Relaxed surfaces of Zr3Ta2C5 (R-3m)

Miller indices refer to the conventional cell with roughly a = 3.3 Å, c = 40.0 Å. A slab's termination, or an adsorbate's site, needn't be the most stable one. Unless it was free, the lattice is the bulk crystal's, which may come from another functional.

A (1 0 -1 10) slab (25 C, 10 Ta and 15 Zr atoms), relaxed in r2SCAN:
50
Lattice="3.2502 0 0 0 16.2996 0 0 0 24.3352" pbc="T T F"
C 0 9.849 7.498
C 0 13.271 7.535
C 0 0.045 7.627
C 0 3.426 7.587
C 0 6.488 7.618
Zr 1.625 8.184 7.613
Zr 1.625 11.527 7.568
Zr 1.625 1.721 7.664
Ta 1.625 4.959 7.783
Ta 1.625 14.797 7.762
C 1.625 5.016 9.82
C 1.625 8.143 9.847
C 1.625 11.488 9.786
C 1.625 14.834 9.806
Ta 0 0.128 9.945
C 1.625 1.658 9.888
Ta 0 6.622 9.929
Zr 0 9.828 9.867
Zr 0 13.116 9.895
Zr 0 3.302 9.958
C 0 0.143 12.147
C 0 6.636 12.097
Ta 1.625 8.214 12.148
Ta 1.625 1.702 12.187
C 0 3.28 12.238
Zr 1.625 4.958 12.168
C 0 9.773 12.189
Zr 1.625 11.445 12.169
C 0 13.108 12.168
Zr 1.625 14.771 12.166
Ta 0 3.295 14.406
Zr 0 6.614 14.377
C 1.625 8.258 14.447
Ta 0 9.788 14.39
Zr 0 13.099 14.44
Zr 0 0.088 14.468
C 1.625 1.773 14.489
C 1.625 4.9 14.515
C 1.625 11.382 14.529
C 1.625 14.727 14.55
Ta 1.625 4.957 16.552
Ta 1.625 11.419 16.573
Zr 1.625 1.732 16.722
C 0 3.428 16.717
C 0 6.49 16.748
Zr 1.625 8.195 16.671
C 0 9.871 16.708
C 0 0.067 16.837
C 0 12.945 16.8
Zr 1.625 14.689 16.767
